Relaxed structures from a DFT study of the reaction SiHCl3(g) → SiCl3* + H* (dissociative adsorption; SiCl3 goes to the Si atom and H to the C atom) at an atom of a step's edge and a top atom bonded to it (bare C and bare Si) on otherwise H-covered 4H-SiC(0001) with bilayer steps

They can include metastable forms and reference structures, such as a clean host or a free molecule. Learned potentials proposed many of the starting structures, and made any amorphous part.

A slab (C80Cl3H63Si81), relaxed in r2SCAN+rVV10 with the first 96 atoms held:
227
Lattice="12.2996 0 0 0 21.3035 0 0 0 25" pbc="T T F"
H 0 1.775 6
H 3.075 1.775 6
H 6.15 1.775 6
H 9.225 1.775 6
H 1.537 4.438 6
H 4.612 4.438 6
H 7.687 4.438 6
H 10.762 4.438 6
H 0 7.101 6
H 3.075 7.101 6
H 6.15 7.101 6
H 9.225 7.101 6
H 1.537 9.764 6
H 4.612 9.764 6
H 7.687 9.764 6
H 10.762 9.764 6
H 0 12.427 6
H 3.075 12.427 6
H 6.15 12.427 6
H 9.225 12.427 6
H 1.537 15.09 6
H 4.612 15.09 6
H 7.687 15.09 6
H 10.762 15.09 6
H 0 17.753 6
H 3.075 17.753 6
H 6.15 17.753 6
H 9.225 17.753 6
H 1.537 20.416 6
H 4.612 20.416 6
H 7.687 20.416 6
H 10.762 20.416 6
C 0 1.775 7.08
C 3.075 1.775 7.08
C 6.15 1.775 7.08
C 9.225 1.775 7.08
C 1.537 4.438 7.08
C 4.612 4.438 7.08
C 7.687 4.438 7.08
C 10.762 4.438 7.08
C 0 7.101 7.08
C 3.075 7.101 7.08
C 6.15 7.101 7.08
C 9.225 7.101 7.08
C 1.537 9.764 7.08
C 4.612 9.764 7.08
C 7.687 9.764 7.08
C 10.762 9.764 7.08
C 0 12.427 7.08
C 3.075 12.427 7.08
C 6.15 12.427 7.08
C 9.225 12.427 7.08
C 1.537 15.09 7.08
C 4.612 15.09 7.08
C 7.687 15.09 7.08
C 10.762 15.09 7.08
C 0 17.753 7.08
C 3.075 17.753 7.08
C 6.15 17.753 7.08
C 9.225 17.753 7.08
C 1.537 20.416 7.08
C 4.612 20.416 7.08
C 7.687 20.416 7.08
C 10.762 20.416 7.08
Si 0 0 7.707
Si 3.075 0 7.707
Si 6.15 0 7.707
Si 9.225 0 7.707
Si 1.537 2.663 7.707
Si 4.612 2.663 7.707
Si 7.687 2.663 7.707
Si 10.762 2.663 7.707
Si 0 5.326 7.707
Si 3.075 5.326 7.707
Si 6.15 5.326 7.707
Si 9.225 5.326 7.707
Si 1.537 7.989 7.707
Si 4.612 7.989 7.707
Si 7.687 7.989 7.707
Si 10.762 7.989 7.707
Si 0 10.652 7.707
Si 3.075 10.652 7.707
Si 6.15 10.652 7.707
Si 9.225 10.652 7.707
Si 1.537 13.315 7.707
Si 4.612 13.315 7.707
Si 7.687 13.315 7.707
Si 10.762 13.315 7.707
Si 0 15.978 7.707
Si 3.075 15.978 7.707
Si 6.15 15.978 7.707
Si 9.225 15.978 7.707
Si 1.537 18.641 7.707
Si 4.612 18.641 7.707
Si 7.687 18.641 7.707
Si 10.762 18.641 7.707
C 0 0.006 9.546
C 3.075 0.007 9.546
C 6.15 0.007 9.547
C 9.225 0.007 9.546
C 1.537 2.649 9.578
C 10.762 2.65 9.579
C 4.613 2.65 9.579
C 7.687 2.651 9.58
C 0 5.297 9.601
C 3.075 5.296 9.598
C 6.15 5.298 9.609
C 9.225 5.297 9.602
C 1.537 7.969 9.601
C 4.61 7.975 9.592
C 7.687 7.967 9.603
C 10.762 7.969 9.603
C 0 10.645 9.608
C 3.072 10.648 9.607
C 6.152 10.646 9.608
C 9.229 10.646 9.609
C 1.537 13.322 9.593
C 4.613 13.319 9.598
C 7.688 13.322 9.592
C 10.762 13.321 9.596
C 0 15.995 9.6
C 3.075 15.994 9.6
C 6.15 15.995 9.6
C 9.225 15.996 9.6
C 1.538 18.677 9.65
C 4.613 18.677 9.65
C 7.687 18.677 9.65
C 10.762 18.677 9.649
Si 0 1.756 10.172
Si 3.075 1.757 10.172
Si 6.15 1.757 10.173
Si 9.225 1.757 10.172
Si 1.538 4.401 10.23
Si 4.608 4.401 10.231
Si 7.689 4.401 10.233
Si 10.764 4.401 10.23
Si 0.004 7.068 10.233
Si 3.078 7.069 10.231
Si 6.139 7.072 10.218
Si 9.228 7.066 10.232
Si 1.542 9.747 10.245
Si 7.689 9.75 10.216
Si 10.767 9.745 10.243
Si 0.002 12.429 10.205
Si 3.074 12.426 10.219
Si 6.15 12.428 10.21
Si 9.224 12.433 10.204
Si 1.538 15.099 10.213
Si 4.612 15.098 10.214
Si 7.687 15.1 10.212
Si 10.763 15.101 10.213
Si 0 17.772 10.244
Si 3.075 17.771 10.244
Si 6.15 17.771 10.244
Si 9.225 17.772 10.244
Si 4.606 9.766 10.29
Si 1.538 20.496 10.257
Si 4.613 20.497 10.257
Si 7.687 20.497 10.257
Si 10.762 20.496 10.257
H -0.001 12.463 11.698
H 3.061 12.476 11.707
H 6.174 12.479 11.699
H 9.22 12.461 11.698
H 1.537 15.094 11.704
H 4.613 15.096 11.705
H 7.688 15.091 11.703
H 10.762 15.094 11.704
H 0 17.737 11.736
H 3.075 17.736 11.736
H 6.15 17.736 11.736
H 9.225 17.737 11.736
C -0.001 1.587 12.048
C 3.075 1.589 12.048
C 6.15 1.59 12.049
C 9.225 1.588 12.048
C 1.535 4.292 12.117
C 4.613 4.297 12.119
C 7.689 4.295 12.122
C 10.763 4.294 12.118
C 0.001 6.994 12.121
C 3.067 6.988 12.113
C 9.228 6.992 12.122
C 1.543 9.637 12.116
C 7.689 9.634 12.114
C 10.763 9.636 12.12
C 4.602 9.664 12.121
C 6.158 6.994 12.155
Si 1.538 0.52 12.346
Si 4.613 0.521 12.347
Si 7.687 0.52 12.347
Si 10.762 0.518 12.346
Si 6.084 8.814 12.497
H 1.554 10.653 12.536
H 7.669 10.662 12.498
H 10.764 10.652 12.542
Si 0.001 3.362 12.719
Si 3.073 3.365 12.719
Si 6.149 3.365 12.721
Si 9.228 3.362 12.721
Si 1.541 6.088 12.73
Si 4.591 6.088 12.734
Si 7.702 6.082 12.743
Si 10.77 6.086 12.734
Si 0.012 8.773 12.749
Si 3.112 8.795 12.725
Si 9.232 8.765 12.746
H 1.539 21.202 13.697
H 4.613 21.204 13.698
H 7.687 21.203 13.699
H 10.761 21.201 13.698
H 6.127 11.669 13.777
H 12.298 3.349 14.21
H 3.075 3.352 14.209
H 6.149 3.354 14.211
H 9.228 3.35 14.211
H 1.537 6.091 14.223
H 4.599 6.088 14.227
H 7.705 6.089 14.236
H 10.762 6.095 14.226
H 3.065 8.721 14.214
H 0 8.775 14.24
H 9.219 8.779 14.238
Cl 6.08 9.017 15.016
Si 5.653 11.086 15.028
Cl 3.694 11.396 15.361
Cl 6.727 11.783 16.6

A slab (C80Cl3H63Si81), relaxed in r2SCAN+rVV10 with the first 96 atoms held:
227
Lattice="12.2996 0 0 0 21.3035 0 0 0 25" pbc="T T F"
H 0 1.775 6
H 3.075 1.775 6
H 6.15 1.775 6
H 9.225 1.775 6
H 1.537 4.438 6
H 4.612 4.438 6
H 7.687 4.438 6
H 10.762 4.438 6
H 0 7.101 6
H 3.075 7.101 6
H 6.15 7.101 6
H 9.225 7.101 6
H 1.537 9.764 6
H 4.612 9.764 6
H 7.687 9.764 6
H 10.762 9.764 6
H 0 12.427 6
H 3.075 12.427 6
H 6.15 12.427 6
H 9.225 12.427 6
H 1.537 15.09 6
H 4.612 15.09 6
H 7.687 15.09 6
H 10.762 15.09 6
H 0 17.753 6
H 3.075 17.753 6
H 6.15 17.753 6
H 9.225 17.753 6
H 1.537 20.416 6
H 4.612 20.416 6
H 7.687 20.416 6
H 10.762 20.416 6
C 0 1.775 7.08
C 3.075 1.775 7.08
C 6.15 1.775 7.08
C 9.225 1.775 7.08
C 1.537 4.438 7.08
C 4.612 4.438 7.08
C 7.687 4.438 7.08
C 10.762 4.438 7.08
C 0 7.101 7.08
C 3.075 7.101 7.08
C 6.15 7.101 7.08
C 9.225 7.101 7.08
C 1.537 9.764 7.08
C 4.612 9.764 7.08
C 7.687 9.764 7.08
C 10.762 9.764 7.08
C 0 12.427 7.08
C 3.075 12.427 7.08
C 6.15 12.427 7.08
C 9.225 12.427 7.08
C 1.537 15.09 7.08
C 4.612 15.09 7.08
C 7.687 15.09 7.08
C 10.762 15.09 7.08
C 0 17.753 7.08
C 3.075 17.753 7.08
C 6.15 17.753 7.08
C 9.225 17.753 7.08
C 1.537 20.416 7.08
C 4.612 20.416 7.08
C 7.687 20.416 7.08
C 10.762 20.416 7.08
Si 0 0 7.707
Si 3.075 0 7.707
Si 6.15 0 7.707
Si 9.225 0 7.707
Si 1.537 2.663 7.707
Si 4.612 2.663 7.707
Si 7.687 2.663 7.707
Si 10.762 2.663 7.707
Si 0 5.326 7.707
Si 3.075 5.326 7.707
Si 6.15 5.326 7.707
Si 9.225 5.326 7.707
Si 1.537 7.989 7.707
Si 4.612 7.989 7.707
Si 7.687 7.989 7.707
Si 10.762 7.989 7.707
Si 0 10.652 7.707
Si 3.075 10.652 7.707
Si 6.15 10.652 7.707
Si 9.225 10.652 7.707
Si 1.537 13.315 7.707
Si 4.612 13.315 7.707
Si 7.687 13.315 7.707
Si 10.762 13.315 7.707
Si 0 15.978 7.707
Si 3.075 15.978 7.707
Si 6.15 15.978 7.707
Si 9.225 15.978 7.707
Si 1.537 18.641 7.707
Si 4.612 18.641 7.707
Si 7.687 18.641 7.707
Si 10.762 18.641 7.707
C 0 0.006 9.546
C 3.075 0.007 9.546
C 6.15 0.007 9.547
C 9.225 0.007 9.546
C 1.537 2.649 9.578
C 10.762 2.65 9.579
C 4.613 2.65 9.579
C 7.687 2.651 9.58
C 0 5.297 9.601
C 3.075 5.295 9.598
C 6.15 5.298 9.608
C 9.225 5.297 9.602
C 1.537 7.969 9.601
C 4.61 7.975 9.592
C 7.687 7.967 9.604
C 10.762 7.969 9.603
C 0 10.645 9.608
C 3.072 10.649 9.607
C 6.152 10.646 9.608
C 9.229 10.646 9.609
C 1.537 13.322 9.593
C 4.613 13.319 9.598
C 7.688 13.322 9.592
C 10.762 13.321 9.596
C 0 15.995 9.6
C 3.076 15.994 9.6
C 6.15 15.995 9.6
C 9.225 15.996 9.6
C 1.538 18.677 9.649
C 4.613 18.677 9.65
C 7.687 18.677 9.649
C 10.762 18.677 9.649
Si 0 1.756 10.172
Si 3.075 1.757 10.171
Si 6.15 1.757 10.173
Si 9.225 1.757 10.172
Si 1.538 4.401 10.229
Si 4.608 4.401 10.23
Si 7.689 4.401 10.233
Si 10.764 4.401 10.23
Si 0.004 7.068 10.233
Si 3.078 7.069 10.23
Si 6.139 7.071 10.218
Si 9.228 7.065 10.232
Si 1.542 9.748 10.245
Si 7.689 9.749 10.217
Si 10.767 9.745 10.243
Si 0.002 12.43 10.205
Si 3.074 12.426 10.219
Si 6.151 12.428 10.211
Si 9.224 12.433 10.204
Si 1.538 15.099 10.213
Si 4.612 15.098 10.214
Si 7.687 15.1 10.212
Si 10.763 15.101 10.213
Si 0 17.772 10.244
Si 3.075 17.771 10.244
Si 6.15 17.771 10.244
Si 9.225 17.772 10.244
Si 4.605 9.766 10.29
Si 1.538 20.497 10.257
Si 4.613 20.497 10.257
Si 7.687 20.497 10.257
Si 10.762 20.496 10.256
H -0.001 12.464 11.698
H 3.06 12.476 11.707
H 6.173 12.48 11.699
H 9.22 12.461 11.697
H 1.537 15.094 11.704
H 4.613 15.095 11.705
H 7.688 15.092 11.703
H 10.762 15.094 11.704
H 0 17.737 11.736
H 3.075 17.736 11.736
H 6.151 17.736 11.736
H 9.225 17.736 11.736
C -0.001 1.586 12.048
C 3.075 1.589 12.048
C 6.15 1.589 12.049
C 9.225 1.587 12.048
C 1.535 4.292 12.117
C 4.614 4.297 12.118
C 7.69 4.295 12.122
C 10.763 4.294 12.118
C 0.001 6.995 12.121
C 3.067 6.988 12.112
C 9.228 6.992 12.122
C 1.542 9.639 12.116
C 7.689 9.632 12.116
C 10.763 9.636 12.12
C 4.602 9.664 12.121
C 6.159 6.994 12.154
Si 1.538 0.52 12.346
Si 4.613 0.52 12.346
Si 7.688 0.52 12.346
Si 10.762 0.517 12.346
Si 6.084 8.813 12.498
H 1.554 10.655 12.535
H 7.669 10.66 12.499
H 10.764 10.651 12.542
Si 0.001 3.362 12.718
Si 3.073 3.365 12.718
Si 6.149 3.365 12.721
Si 9.229 3.362 12.72
Si 1.541 6.088 12.73
Si 4.592 6.088 12.733
Si 7.702 6.081 12.743
Si 10.77 6.086 12.733
Si 0.012 8.773 12.748
Si 3.111 8.795 12.724
Si 9.232 8.764 12.746
H 1.539 21.203 13.698
H 4.613 21.204 13.698
H 7.688 21.204 13.698
H 10.76 21.201 13.698
H 6.18 11.67 13.828
H 9.229 3.35 14.211
H 12.298 3.349 14.209
H 3.075 3.352 14.209
H 6.149 3.354 14.211
H 1.537 6.092 14.222
H 4.601 6.088 14.226
H 7.706 6.088 14.236
H 10.763 6.094 14.225
H 3.066 8.717 14.213
H 0.002 8.777 14.239
H 9.221 8.778 14.238
Cl 6.064 9.002 15.018
Si 5.642 11.071 15.044
Cl 3.676 11.407 15.302
Cl 6.651 11.732 16.674
